Relaxed point defects in Ba2MgMoO6 (Fm-3m)

Each is one defect in a periodic cell, named by the atoms that it adds and removes. Nearby atoms may have rearranged, and its site needn't be the most stable one. Unless it was free, the lattice is the bulk crystal's, which may come from another functional.

One O vacancy (Ba12Mg6Mo6O35, charge +2), loosely relaxed in r2SCAN:
59
Lattice="8.0982 4.0491 -4.0491 4.0491 -8.0982 -4.0491 -4.0491 -4.0491 -8.0982" pbc="T T T"
Ba 6.057 -6.069 -14.166
Mg 4.049 -8.095 -12.164
O 6.167 -8.135 -12.19
O 8.082 -6.181 -12.164
O 4.113 -2.069 -12.151
O 1.935 -8.097 -12.148
O 4.046 -5.965 -12.144
O 5.973 -4.051 -12.145
Mg 8.075 -4.06 -12.14
Mo 4.058 -4.038 -12.143
O -0.005 -8.104 -10.224
Ba 2.067 -6.123 -10.182
O 4.048 -4.044 -10.214
Ba 2.071 -1.976 -10.176
Ba 2.024 -10.073 -10.066
Ba 6.084 -6.088 -10.142
Ba 6.056 -2.062 -10.088
O 4.113 0.001 -10.081
O 4.058 -8.101 -10.024
O 8.087 -4.039 -10.03
O -0.127 -4.048 -9.938
O 2.121 -8.073 -8.074
Mo 4.067 -8.091 -8.088
O 4.052 -6.17 -8.098
O 8.089 -5.977 -8.092
O -0.131 -5.889 -8.098
Mo 0.265 -4.051 -8.099
O 2.036 -4.054 -8.096
Mg 11.954 -4.051 -8.099
Mg 4.13 -4.048 -8.103
O 6.163 -4.048 -8.103
Mo 8.076 -4.049 -8.101
O 10.001 -4.048 -8.103
O -0.13 -2.214 -8.102
O 8.087 -2.12 -8.112
O 4.048 -1.936 -8.105
Mo 4.058 -0.008 -8.112
O 5.973 -0.005 -8.099
Mg 8.076 -0.011 -8.091
O -0.129 -4.052 -6.261
O 8.09 -4.06 -6.174
O 4.046 -0.007 -6.186
O 4.114 -8.099 -6.13
Ba 6.067 -6.031 -6.119
Ba 6.087 -2.009 -6.062
Ba 6.059 2.015 -6.08
Ba 2.064 -6.126 -6.023
O 4.053 -4.052 -5.981
Ba 2.066 -1.969 -6.025
O 8.082 0.014 -5.969
O 4.114 -6.021 -4.051
O 2.122 -4.076 -4.077
Mo 4.067 -4.063 -4.06
O 1.935 -0.002 -4.053
Mg 4.049 0.013 -4.054
O 4.058 -2.127 -4.05
O -0.005 -1.927 -4.045
O 6.167 0.039 -4.017
Ba 2.024 -2.085 -2.076

One Ba vacancy (Ba11Mg6Mo6O36, charge -2), loosely relaxed in r2SCAN:
59
Lattice="8.0982 4.0491 -4.0491 4.0491 -8.0982 -4.0491 -4.0491 -4.0491 -8.0982" pbc="T T T"
Ba 6.099 -6.073 -14.18
O 1.922 -8.064 -12.185
Mo 4.054 -4.053 -12.159
O 5.983 -4.059 -12.156
O 4.056 -2.12 -12.155
Mg 0.034 -12.115 -12.138
Mg 4.026 -8.133 -12.116
O 6.158 -8.106 -12.146
O 8.064 -6.171 -12.123
O 4.044 -5.982 -12.148
O -0.036 -8.072 -10.228
O 4.057 -4.052 -10.228
Ba 1.997 -6.09 -10.107
Ba 6.078 -6.101 -10.113
Ba 2.031 -2.035 -10.108
Ba 6.078 -1.987 -10.141
O 4.077 -8.059 -10.023
O 0.011 -4.05 -10.043
O 8.104 -4.049 -10.034
O 4.016 -0.03 -10.03
Mg 0.032 -8.112 -8.133
O 2.128 -8.065 -8.065
Mo 4.013 -8.134 -8.143
O 4.058 -6.158 -8.1
O 0.007 -5.993 -8.11
O 8.106 -5.975 -8.102
O -1.921 -4.088 -8.139
O 1.935 -4.058 -8.117
Mg 4.039 -4.05 -8.093
Mo -0.036 -4.012 -8.067
O 6.175 -4.043 -8.112
Mo 8.105 -4.045 -8.099
O 10.033 -4.043 -8.097
O 0.03 -2.13 -8.146
O 8.097 -2.114 -8.112
O 4.049 -1.936 -8.103
Mo 4.083 0.04 -8.142
O 5.971 -0.036 -8.068
O 4.056 -8.094 -6.162
O 0.035 -4.09 -6.185
O 8.093 -4.053 -6.172
O 4.047 -0.003 -6.167
Ba 2.047 -6.055 -6.095
Ba 6.048 -6.092 -6.065
Ba 2.028 -2.02 -6.082
Ba 6.046 -2.03 -6.075
Ba 6.072 2.033 -6.113
O 4.048 -4.042 -5.99
O 8.098 0.006 -5.991
O 4.014 -5.972 -4.081
Mg -0.008 -4.016 -4.09
O 2.113 -4.038 -4.066
O 4.047 -2.113 -4.062
Mg 4.037 -0.014 -4.052
O 6.174 0.003 -4.062
Mo 4.089 -4.086 -4.016
O 0.032 -1.92 -4.014
O 1.934 0.011 -4.041
Ba 2.053 -2.011 -2.047

One Mo vacancy (Ba12Mg6Mo5O36, charge -6), loosely relaxed in r2SCAN:
59
Lattice="8.0982 4.0491 -4.0491 4.0491 -8.0982 -4.0491 -4.0491 -4.0491 -8.0982" pbc="T T T"
Ba 6.068 -6.061 -14.193
O 1.915 -8.12 -12.214
Mg 4.006 -8.141 -12.249
O 6.179 -8.141 -12.233
O 8.015 -6.198 -12.165
O 4.034 -5.971 -12.192
Mg 7.974 -4.028 -12.17
O 5.958 -4.068 -12.129
Mo 4.048 -4.048 -12.149
O 4.062 -2.126 -12.107
Mg 4.09 0.044 -12.05
O 4.05 -8.109 -10.344
O -0.095 -8.075 -10.223
O 4.034 -4.006 -10.227
Ba 2.029 -2.038 -10.104
Ba 6.066 -2.004 -10.138
Ba 2.225 -9.933 -9.959
O 0.091 -4.07 -10.028
O 8.013 -4.034 -10
O 4.069 -0.009 -10.038
Ba 2.185 -6.285 -9.917
Ba 5.846 -6.299 -9.906
O -0.033 -2.14 -8.188
O 1.781 -8.108 -8.09
O -0.092 -5.975 -8.121
O 4.05 -5.853 -8.089
O 8.179 -5.948 -8.084
Mo -0.002 -4.056 -8.11
Mo 8.097 -4.068 -8.12
O 1.913 -3.987 -8.077
O 6.177 -3.97 -8.057
Mg 4.005 -3.948 -8.057
O 8.118 -2.111 -8.093
O 4.028 -1.937 -8.109
O 5.967 -0.079 -8.143
Mg 8.139 -0.099 -8.144
Mo 4.047 0.02 -8.081
O -1.917 -4.027 -8.037
O 10.016 -4.006 -8.019
Ba 2.226 -6.243 -6.263
Ba 6.301 2.25 -6.298
Ba 5.869 -6.264 -6.241
O 0.03 -4.134 -6.192
O 8.075 -4.041 -6.163
O 4.132 -0.014 -6.202
Ba 6.078 -2.044 -6.063
O 4.016 -3.964 -5.96
O 8.112 -0.041 -5.975
O 4.044 -8.086 -5.856
Ba 1.821 -1.853 -5.894
O 2.133 -4.11 -4.074
O -0.002 -2.244 -4.063
O 2.265 0.01 -4.062
O 6.187 0.022 -4.073
O 4.078 -5.957 -3.966
Mo 4.049 -4.041 -4.042
O 4.137 -2.122 -4.031
Mg 4.171 -0.02 -4.031
Ba 1.859 -1.809 -2.234

One Mo vacancy (Ba12Mg6Mo5O36, charge -5, atomic moments summing to 0.8 μB), loosely relaxed in r2SCAN:
59
Lattice="8.0982 4.0491 -4.0491 4.0491 -8.0982 -4.0491 -4.0491 -4.0491 -8.0982" pbc="T T T"
Ba 6.081 -6.054 -14.195
O 1.912 -8.108 -12.204
Mg 4.008 -8.125 -12.246
O 6.177 -8.13 -12.228
O 8.031 -6.192 -12.165
O 4.04 -5.971 -12.191
Mo 4.049 -4.048 -12.151
Mg 7.98 -4.031 -12.167
O 5.961 -4.065 -12.134
O 4.055 -2.125 -12.108
Mg 4.088 0.027 -12.053
O 4.052 -8.098 -10.323
O -0.067 -8.088 -10.228
O 4.039 -4.007 -10.227
Ba 2.014 -2.04 -10.107
Ba 6.082 -2.004 -10.146
Ba 2.221 -9.945 -9.973
O 0.067 -4.059 -10.022
O 8.031 -4.035 -10.006
O 4.067 -0.012 -10.034
Ba 2.163 -6.252 -9.946
Ba 5.889 -6.262 -9.939
O -0.026 -2.128 -8.163
O 1.806 -8.106 -8.093
O -0.065 -5.971 -8.108
O 8.161 -5.955 -8.085
O 4.053 -5.876 -8.101
Mo 8.097 -4.069 -8.121
Mo -0.002 -4.047 -8.099
O 1.912 -3.994 -8.089
Mg 4.007 -3.953 -8.073
O 6.177 -3.971 -8.069
O 8.115 -2.115 -8.089
O 4.03 -1.933 -8.115
O 5.968 -0.075 -8.134
Mg 8.137 -0.095 -8.127
Mo 4.048 0.02 -8.079
O -1.916 -4.036 -8.048
O 10.017 -4.015 -8.025
Ba 2.222 -6.229 -6.255
Ba 6.251 2.207 -6.257
Ba 5.874 -6.247 -6.231
O 0.023 -4.107 -6.178
O 8.079 -4.035 -6.167
O 4.113 -0.014 -6.194
Ba 6.063 -2.042 -6.06
O 4.022 -3.986 -5.973
O 8.104 -0.042 -5.975
O 4.043 -8.099 -5.881
Ba 1.824 -1.864 -5.902
O 2.134 -4.1 -4.065
Mo 4.048 -4.05 -4.053
O 2.241 0.005 -4.054
O 6.184 0.014 -4.065
O 4.07 -5.971 -3.994
O -0.006 -2.218 -4.05
O 4.113 -2.127 -4.042
Mg 4.165 -0.017 -4.033
Ba 1.888 -1.851 -2.197

One interstitial O atom (Ba12Mg6Mo6O37, charge -2), loosely relaxed in r2SCAN:
61
Lattice="8.0982 4.0491 -4.0491 4.0491 -8.0982 -4.0491 -4.0491 -4.0491 -8.0982" pbc="T T T"
Ba 6.077 -6.038 -14.194
O 6.17 -8.081 -12.197
O 8.109 -6.153 -12.161
Mg 0.017 -12.085 -12.141
O 1.968 -8.071 -12.092
Mg 4.068 -8.061 -12.13
O 4.051 -5.95 -12.144
Mo 4.005 -4.017 -12.144
O 5.974 -4.009 -12.144
O 4.037 -2.076 -12.139
Ba 6.095 -5.959 -10.276
O -0.012 -8.081 -10.195
O 4.058 -4.003 -10.217
Ba 2.076 -10.027 -10.06
Ba 2.053 -6.102 -10.078
Ba 2.018 -2.001 -10.147
Ba 6.079 -1.992 -10.113
O 4.169 -8.057 -10.03
O -0.074 -4.009 -10.044
O 8.103 -3.98 -10.032
O 4.064 0.024 -10.029
O 1.901 -4.011 -8.169
Mg 0.076 -8.064 -8.097
O 2.12 -8.072 -8.096
Mo 4.322 -8.058 -8.098
O 5.935 -6.964 -8.094
O 3.768 -6.093 -8.104
O -0.009 -5.955 -8.106
O 8.235 -5.873 -8.091
Mg 4.064 -4.083 -8.111
O -1.935 -4.023 -8.058
Mo -0.014 -4.036 -8.122
O 6.195 -3.98 -8.096
Mo 8.107 -4.01 -8.096
O 10.069 -3.947 -8.098
O 0.004 -2.088 -8.105
O 8.114 -2.057 -8.09
O 4.046 -1.924 -8.109
Mo 4.055 0.016 -8.102
O 5.963 -0.035 -8.081
O 4.164 -8.069 -6.166
O 0.02 -4.053 -6.189
O 8.119 -3.987 -6.154
Ba 2.012 -2.091 -6.215
O 3.999 0.02 -6.174
Ba 2.079 -6.101 -6.116
Ba 6.072 -1.986 -6.053
Ba 6.106 2.128 -6.132
O 4.071 -4.006 -5.974
O 8.097 0.021 -5.972
Ba 6.066 -5.944 -5.912
Mg 0.011 -3.985 -4.058
O 1.893 -1.03 -4.061
Mg 3.706 0.045 -4.05
O 4.069 -5.942 -4.028
O 2.139 -4.021 -4.043
Mo 4.04 -3.981 -4.025
O 4.17 -2.128 -4.044
O -0.263 -1.958 -4.046
O 6.184 0.036 -4.047
Ba 2.012 -2.07 -1.893

One interstitial O atom (Ba12Mg6Mo6O37, charge -1, atomic moments summing to 0.9 μB), relaxed in r2SCAN:
61
Lattice="8.0982 4.0491 -4.0491 4.0491 -8.0982 -4.0491 -4.0491 -4.0491 -8.0982" pbc="T T T"
Ba 6.075 -6.036 -14.198
O 6.173 -8.072 -12.19
O 8.116 -6.144 -12.163
O 1.956 -8.063 -12.096
Mg 4.064 -8.057 -12.132
O 4.045 -5.947 -12.146
Mo 4.008 -4.016 -12.146
O 5.965 -4.014 -12.144
O 4.032 -2.081 -12.141
Ba 6.097 -5.966 -10.28
O -0.002 -8.068 -10.193
O 4.047 -4.008 -10.224
Ba 2.062 -10.056 -10.087
Ba 2.051 -6.076 -10.091
Ba 2.027 -1.991 -10.14
Ba 6.081 -1.996 -10.113
O 4.142 -8.056 -10.024
O -0.057 -4.015 -10.04
O 8.112 -3.995 -10.038
O 4.061 0.029 -10.03
O 1.906 -4.009 -8.156
Mg 0.064 -8.066 -8.096
O 2.153 -8.066 -8.097
Mo 4.188 -8.062 -8.096
O 5.909 -7.095 -8.088
O 3.818 -6.083 -8.096
O 0 -5.957 -8.1
O 8.214 -5.9 -8.092
Mg 4.062 -4.063 -8.111
O -1.933 -4.024 -8.065
Mo -0.009 -4.036 -8.115
O 6.188 -4.016 -8.104
Mo 8.106 -4.022 -8.1
O 10.058 -3.963 -8.099
O 0.002 -2.088 -8.106
O 8.106 -2.071 -8.096
O 4.051 -1.918 -8.11
Mo 4.061 0.022 -8.106
O 5.966 -0.023 -8.087
O 4.137 -8.072 -6.168
O 0.02 -4.044 -6.184
O 8.112 -3.999 -6.16
Ba 2.02 -2.079 -6.228
O 4.013 0.023 -6.173
Ba 2.067 -6.073 -6.091
Ba 6.084 -1.994 -6.068
Ba 6.095 2.099 -6.109
O 4.068 -3.998 -5.969
O 8.089 0.025 -5.972
Ba 6.064 -5.948 -5.906
Mg 0.005 -3.995 -4.056
O 1.867 -0.916 -4.059
Mg 3.937 0.036 -4.052
Mg 4.058 -8.041 -4.043
O 4.057 -5.931 -4.027
O 2.133 -3.989 -4.038
Mo 4.04 -3.974 -4.025
O 4.151 -2.105 -4.043
O -0.225 -1.955 -4.049
O 6.159 0.033 -4.05
Ba 2.018 -2.069 -1.875

One interstitial Ba atom (Ba13Mg6Mo6O36, charge +2), loosely relaxed in r2SCAN:
61
Lattice="8.0982 4.0491 -4.0491 4.0491 -8.0982 -4.0491 -4.0491 -4.0491 -8.0982" pbc="T T T"
Ba 6.152 -5.993 -14.445
O 8.275 -6.218 -12.375
O 6.21 -8.276 -12.332
O 3.895 -5.935 -12.307
O 5.949 -3.893 -12.327
Mo 3.938 -3.947 -12.214
O 1.953 -8.092 -12.102
Mg 4.011 -8.149 -12.147
O 3.961 -2.09 -12.106
Mg 4.058 -0.033 -12.115
Ba 6.109 -6.093 -11.413
O 4.152 -4.155 -10.26
O 0.026 -8.04 -10.219
Ba 2.034 -10.147 -10.127
Ba 2.11 -6.064 -10.081
Ba 2.018 -2.059 -10.068
Ba 6.116 -2.132 -10.139
O 4.131 -0.105 -10.068
O 4.143 -7.984 -9.905
O 7.971 -4.182 -9.919
O 0.028 -4.076 -9.944
Ba 6.016 -6.054 -8.752
Mg 0.048 -8.021 -8.169
Mo 4.169 -0.135 -8.193
O 2.056 -8.155 -8.067
O -1.915 -4.091 -8.053
O 10.062 -3.986 -8.089
O 8.175 -2.073 -8.094
O 4.101 -1.992 -8.081
O 6.025 -0.105 -8.088
Mo 3.916 -8.228 -7.959
O 0.063 -5.994 -8.028
Mo 0.038 -4.081 -8.03
O 1.948 -4.01 -8.043
Mg 3.972 -3.994 -7.972
Mo 8.182 -3.958 -7.97
O -0.015 -2.119 -8.035
O 3.85 -6.204 -7.825
O 8.229 -5.953 -7.848
O 6.204 -3.867 -7.847
O 3.943 0.098 -6.248
O 3.955 -8.208 -6.084
O 0.012 -4.051 -6.126
O 8.173 -3.972 -6.105
Ba 2.026 -6.031 -6.029
Ba 6.068 -2 -6.026
Ba 2.009 -1.941 -6.04
O 8.015 0.085 -6.002
Ba 5.913 2.013 -6.04
O 4.05 -4.002 -5.92
Ba 6.065 -6.105 -5.695
O 4.056 -5.957 -4.02
Mg -0.001 -4.033 -4.049
O 2.132 -3.983 -4.023
Mo 4.067 -3.955 -4.027
O 4.093 -2.066 -4.03
O -0.107 -1.979 -4.047
O 6.114 0.046 -4.016
Mg 4.08 -0.043 -3.906
O 1.871 -0.166 -3.811
Ba 2.038 -2.01 -1.976

One interstitial Ba atom (Ba13Mg6Mo6O36, charge +3, atomic moments summing to 0.9 μB), loosely relaxed in r2SCAN:
61
Lattice="8.0982 4.0491 -4.0491 4.0491 -8.0982 -4.0491 -4.0491 -4.0491 -8.0982" pbc="T T T"
Ba 6.152 -6.011 -14.495
O 8.302 -6.224 -12.373
O 6.148 -8.235 -12.285
O 3.864 -5.926 -12.304
O 6.023 -3.879 -12.326
Mg 3.998 -8.146 -12.155
Mo 3.839 -3.953 -12.203
O 1.96 -8.092 -12.097
O 3.978 -2.106 -12.106
Mg 4.069 -0.032 -12.111
Ba 6.11 -6.046 -11.484
O 4.16 -4.167 -10.307
Ba 2.048 -10.145 -10.154
O 0.037 -8.044 -10.218
Ba 2.082 -6.068 -10.065
Ba 6.118 -2.121 -10.142
Ba 2.003 -2.029 -10.04
O 4.092 -0.099 -10.045
O 4.152 -7.984 -9.867
O 7.962 -4.195 -9.928
O 0.039 -4.072 -9.93
Ba 6.023 -6.112 -8.786
Mg 0.059 -8.004 -8.177
Mo 4.231 -0.114 -8.174
O 2.043 -8.156 -8.052
O 10.057 -4.006 -8.104
O 8.155 -2.091 -8.102
O 4.078 -1.968 -8.082
O 6.054 -0.104 -8.082
Mo 3.874 -8.22 -7.953
O 0.078 -5.987 -8.018
O -1.912 -4.092 -8.045
Mo 0.044 -4.074 -8.022
O 1.959 -4.005 -8.043
Mg 3.984 -3.996 -7.956
Mo 8.179 -3.977 -7.993
O -0.011 -2.114 -8.038
O 8.227 -5.963 -7.858
O 6.174 -3.911 -7.883
O 3.862 -6.212 -7.827
O 3.936 0.113 -6.274
O 3.971 -8.205 -6.086
O 0.022 -4.045 -6.119
O 8.15 -3.983 -6.121
Ba 2.031 -6.01 -6.02
Ba 6.068 -2.042 -6.045
Ba 2.009 -1.948 -6.033
O 8.033 0.079 -5.977
Ba 5.908 2.029 -6.034
O 4.056 -4 -5.916
Ba 6.061 -6.102 -5.716
O 4.062 -5.958 -4.021
Mg 0.027 -4.03 -4.046
O 2.137 -3.982 -4.017
Mo 4.076 -3.955 -4.024
O 4.11 -2.07 -4.029
O -0.097 -1.969 -4.029
O 6.067 0.059 -4.017
Mg 4.052 -0.054 -3.867
O 1.928 -0.177 -3.787
Ba 2.036 -2.01 -1.974

One interstitial Ba atom (Ba13Mg6Mo6O36, charge +1, atomic moments summing to 0.9 μB), loosely relaxed in r2SCAN:
61
Lattice="8.0982 4.0491 -4.0491 4.0491 -8.0982 -4.0491 -4.0491 -4.0491 -8.0982" pbc="T T T"
Ba 6.111 -6.033 -14.458
O 6.189 -8.266 -12.356
O 8.262 -6.205 -12.378
O 3.905 -5.954 -12.333
O 5.959 -3.896 -12.328
Mg 4.007 -8.149 -12.158
Mo 3.943 -3.948 -12.22
O 1.95 -8.09 -12.091
O 3.978 -2.095 -12.114
Mg 4.048 -0.036 -12.117
Ba 6.091 -6.099 -11.41
O 4.145 -4.161 -10.277
O 0.026 -8.036 -10.203
Ba 2.036 -10.141 -10.119
Ba 2.118 -6.066 -10.083
Ba 2.022 -2.056 -10.082
Ba 6.121 -2.139 -10.114
O 4.131 -0.1 -10.072
O 7.976 -4.177 -9.951
O 4.152 -7.98 -9.92
O 0.033 -4.09 -9.932
Ba 6.069 -6.012 -8.718
Mo 4.163 -0.127 -8.195
O 2.073 -8.148 -8.07
Mg 0.051 -8.03 -8.149
O 10.098 -4.002 -8.104
O 4.065 -1.977 -8.082
O 8.153 -2.035 -8.104
O 6.018 -0.084 -8.097
Mo 3.942 -8.205 -7.969
O 0.068 -5.995 -8.018
O -1.914 -4.089 -8.048
Mo 0.043 -4.084 -8.023
O 1.953 -4.013 -8.035
Mg 3.985 -3.994 -7.958
Mo 8.166 -3.971 -7.969
O -0.012 -2.119 -8.033
O 8.294 -6.054 -7.859
O 6.095 -3.806 -7.858
O 3.864 -6.199 -7.836
O 3.939 0.096 -6.262
O 3.984 -8.195 -6.094
O 0.019 -4.042 -6.122
O 8.108 -4.035 -6.108
Ba 2.019 -6.058 -6.009
Ba 6.068 -1.997 -6.037
Ba 2.009 -1.935 -6.04
O 8.017 0.09 -6.006
Ba 5.917 2.032 -6.025
O 4.03 -4 -5.901
Ba 6.063 -6.104 -5.685
O -0.094 -1.966 -4.051
O 4.061 -5.952 -4.006
Mg -0.005 -4.036 -4.047
O 2.129 -3.971 -4.006
Mo 4.058 -3.959 -4.01
O 4.096 -2.064 -4.018
O 6.129 0.018 -4.019
Mg 4.086 -0.036 -3.895
O 1.89 -0.161 -3.826
Ba 2.039 -2.007 -1.971

One interstitial Mg atom (Ba12Mg7Mo6O36, charge +2), relaxed in r2SCAN:
61
Lattice="8.0982 4.0491 -4.0491 4.0491 -8.0982 -4.0491 -4.0491 -4.0491 -8.0982" pbc="T T T"
Ba 6.088 -6.055 -14.213
O 6.169 -8.118 -12.212
O 8.133 -6.166 -12.221
O 4.027 -5.975 -12.223
Mo 3.996 -4.005 -12.207
O 5.969 -4.014 -12.229
O 4.01 -2.109 -12.183
O 1.929 -8.077 -12.083
Mg 4.05 -8.097 -12.148
Mg 4.035 -0.036 -12.116
Ba 6.088 -6.052 -10.658
O 4.05 -4.06 -10.283
O 0.007 -8.052 -10.197
Ba 6.066 -2.066 -10.154
Ba 2.011 -10.139 -10.082
Ba 2.065 -6.049 -10.137
Ba 1.985 -2.047 -10.108
O 4.075 -8.062 -9.994
O 8.094 -4.059 -10.028
O 0 -4.036 -9.963
O 4.043 -0.045 -10.049
Mg 0.014 -8.061 -8.13
Mo 4.006 -8.139 -8.087
O 2.143 -8.046 -8.091
O 4.142 -6.12 -8.078
Mg 6.074 -6.073 -8.099
O 0.04 -5.986 -8.063
O 8.006 -6.025 -8.117
O 1.96 -4.054 -8.07
O 6.131 -4.14 -8.117
O 10.004 -4.098 -8.105
Mg 4.04 -4.033 -8.098
Mo 8.141 -4.005 -8.108
O 8.067 -2.143 -8.103
O 4.066 -1.957 -8.116
Mo 4.085 -0.06 -8.147
O 5.989 -0.013 -8.126
O -1.918 -4.082 -8.018
Mo 0.054 -4.09 -8.038
O 0.023 -2.121 -8.023
O 4.052 -8.085 -6.168
O 8.072 -4.082 -6.201
O 4.032 -0.001 -6.225
Ba 2.091 -6.047 -6.062
O 0.038 -4.067 -6.128
Ba 6.063 -2.057 -6.066
Ba 2.036 -1.989 -6.08
Ba 6.007 2 -6.085
O 8.061 0.022 -6.02
O 4.067 -4.045 -5.922
Ba 6.06 -6.093 -5.54
O 6.139 0.008 -4.077
O 4.015 -5.979 -3.975
Mg 0 -4.048 -4.049
O 2.11 -4.033 -4.021
Mo 4.015 -3.986 -4
O 4.034 -2.09 -4.03
O 0.031 -1.903 -4.044
Mg 4.059 -0.014 -4.043
O 1.967 0.093 -4.028
Ba 2.032 -1.981 -1.993

One interstitial Mg atom (Ba12Mg7Mo6O36, charge +1, atomic moments summing to 0.9 μB), loosely relaxed in r2SCAN:
61
Lattice="8.0982 4.0491 -4.0491 4.0491 -8.0982 -4.0491 -4.0491 -4.0491 -8.0982" pbc="T T T"
Ba 6.073 -6.069 -14.229
O 6.159 -8.119 -12.215
O 8.124 -6.165 -12.226
O 4.029 -5.976 -12.223
Mo 3.997 -4.002 -12.207
O 5.971 -4.014 -12.228
O 4.021 -2.107 -12.179
O 1.94 -8.073 -12.08
Mg 4.05 -8.097 -12.148
Mg 4.032 -0.03 -12.116
Ba 6.088 -6.055 -10.655
O 4.045 -4.057 -10.284
O 0 -8.05 -10.196
Ba 2.022 -10.127 -10.069
Ba 2.069 -6.059 -10.128
Ba 6.077 -2.073 -10.137
Ba 1.979 -2.033 -10.122
O 4.082 -8.058 -10
O 8.081 -4.066 -10.033
O 0.003 -4.04 -9.962
O 4.051 -0.046 -10.048
Mg 0.016 -8.066 -8.128
O 2.115 -8.059 -8.091
Mo 4.014 -8.131 -8.087
O 4.137 -6.102 -8.077
Mg 6.074 -6.072 -8.099
O 0.031 -5.989 -8.065
O 8.009 -6.049 -8.118
O 1.958 -4.053 -8.069
O 6.103 -4.136 -8.115
O 10.038 -4.084 -8.105
Mg 4.034 -4.032 -8.098
Mo 8.131 -4.015 -8.109
O 8.085 -2.111 -8.101
O 4.052 -1.963 -8.117
Mo 4.088 -0.06 -8.147
O 5.992 -0.019 -8.127
O -1.921 -4.082 -8.018
Mo 0.053 -4.092 -8.039
O 0.022 -2.12 -8.023
O 4.066 -8.079 -6.165
O 8.065 -4.088 -6.195
O 4.036 -0.004 -6.229
Ba 2.08 -6.07 -6.054
O 0.037 -4.068 -6.133
Ba 6.076 -2.064 -6.08
Ba 2.026 -1.984 -6.07
Ba 6.013 2.023 -6.084
O 8.061 0.025 -6.015
O 4.062 -4.044 -5.918
Ba 6.062 -6.087 -5.542
O 6.141 0.005 -4.079
O 4.026 -5.978 -3.97
Mg 0.001 -4.049 -4.049
O 2.108 -4.023 -4.019
Mo 4.012 -3.988 -4
O 4.046 -2.084 -4.03
O 0.016 -1.929 -4.045
Mg 4.064 -0.016 -4.046
O 1.989 0.088 -4.032
Ba 2.025 -1.976 -2.006

One interstitial Mo atom (Ba12Mg6Mo7O36, charge +6), loosely relaxed in r2SCAN:
61
Lattice="8.0982 4.0491 -4.0491 4.0491 -8.0982 -4.0491 -4.0491 -4.0491 -8.0982" pbc="T T T"
Ba 6.101 -6.091 -14.094
O 6.212 -8.174 -12.151
O 4.047 -5.998 -12.226
Mo 4.047 -4.035 -12.17
O 5.976 -4.008 -12.192
Mg 4.088 -8.086 -12.1
O 8.15 -6.211 -12.146
Mg 8.039 -3.993 -12.13
O 4.02 -2.133 -12.138
Mg 4.036 -0.062 -12.084
O 1.88 -8.007 -11.945
Ba 6.046 -6.031 -10.553
O 4.101 -4.127 -10.222
O -0.062 -8.058 -10.122
Ba 2.049 -6.031 -10.136
Ba 2.056 -2.072 -10.076
Ba 5.998 -2.065 -10.144
Ba 1.898 -10.125 -10.011
O 8.038 -3.979 -9.993
O 4.048 -0.062 -10.044
O 4.01 -7.992 -9.942
O 8.129 -6.206 -8.542
O -0.007 -5.877 -8.189
O 1.878 -4.08 -8.153
O 10.027 -4.137 -8.167
O 6.034 -0.024 -8.171
Mo 3.891 -8.173 -8.104
Mg 4.11 -4.082 -8.111
Mo 8.236 -3.903 -8.135
O 8.077 -2.131 -8.053
O 4.151 -2.027 -8.146
Mo 4.108 -0.083 -8.144
O 2.111 -7.987 -8.023
O 6.305 -4.6 -7.988
O -1.891 -4.038 -8.009
O 0.016 -2.154 -8.008
Mg 8.077 0.013 -8.001
O 4.608 -6.268 -7.947
Mo -0.008 -4.038 -7.81
Mo 6.613 -6.583 -7.693
O 8.124 -4.214 -6.272
O 4.177 -0.155 -6.252
O 4.157 -8.082 -6.219
Ba 2.112 -2.044 -6.16
Ba 6.111 -2.115 -6.054
Ba 6.108 1.933 -6.132
Ba 2.138 -6.014 -6.026
O 0.063 -4.108 -6.042
O 8.067 0.015 -5.975
O 4.008 -4.021 -5.856
Ba 5.831 -5.821 -5.296
O 2.152 -0.005 -4.46
Mg 4.332 -0.259 -4.322
O 0.062 -1.874 -4.074
O 2.041 -4.01 -3.965
O 6.188 -0.034 -3.998
O 3.901 -5.969 -3.877
Mo 3.882 -3.941 -3.875
O 3.982 -2.091 -3.91
O 3.515 0.574 -2.398
Ba 1.98 -1.967 -1.919

One interstitial Mo atom (Ba12Mg6Mo7O36, charge +5, atomic moments summing to 0.9 μB), loosely relaxed in r2SCAN:
61
Lattice="8.0982 4.0491 -4.0491 4.0491 -8.0982 -4.0491 -4.0491 -4.0491 -8.0982" pbc="T T T"
Ba 6.091 -6.077 -14.114
O 6.208 -8.178 -12.155
O 8.147 -6.214 -12.156
O 4.061 -5.998 -12.218
Mo 4.046 -4.031 -12.17
O 5.981 -4.01 -12.188
Mg 4.082 -8.085 -12.103
O 4.023 -2.131 -12.137
Mg 4.029 -0.072 -12.079
O 1.875 -7.981 -11.96
Ba 6.076 -6.051 -10.55
O 4.103 -4.128 -10.228
O -0.049 -8.06 -10.119
Ba 2.048 -6.035 -10.128
Ba 2.026 -2.085 -10.094
Ba 6.001 -2.084 -10.122
Ba 1.911 -10.117 -10.003
O 3.975 -8.009 -9.974
O 8.066 -3.93 -10.013
O 4.043 -0.068 -10.039
O 8.192 -6.082 -8.505
O 0 -5.88 -8.204
O 1.888 -4.087 -8.152
O 10.045 -4.102 -8.152
O 6.026 -0.026 -8.168
Mo 3.923 -8.189 -8.119
Mg -0.038 -8.027 -8.082
Mg 4.127 -4.105 -8.1
Mo 8.24 -3.922 -8.138
O 8.06 -2.133 -8.05
O 4.139 -2.031 -8.134
Mo 4.107 -0.098 -8.139
O 2.122 -7.974 -8.036
O 4.54 -6.237 -7.968
O 6.274 -4.531 -8.016
O -1.878 -4.069 -7.971
O 0.035 -2.175 -7.989
Mg 8.086 -0.003 -7.999
Mo 6.566 -6.531 -7.762
Mo 0.015 -4.058 -7.789
O 8.127 -4.195 -6.262
O 4.136 -8.105 -6.217
O 4.162 -0.145 -6.243
Ba 6.116 -2.129 -6.056
Ba 2.106 -2.045 -6.13
Ba 6.099 1.947 -6.132
Ba 2.173 -6.039 -6.023
O 0.088 -4.147 -6.026
O 8.068 0.017 -5.974
O 4.024 -4.031 -5.853
Ba 5.882 -5.905 -5.259
O 2.022 -0.071 -4.398
Mg 4.305 -0.224 -4.295
O 0.016 -1.904 -4.081
O 2.05 -3.996 -3.964
O 6.191 -0.044 -4.009
O 3.889 -5.963 -3.864
Mo 3.911 -3.947 -3.885
O 3.99 -2.085 -3.926
O 3.509 0.595 -2.476
Ba 2.003 -1.952 -1.955
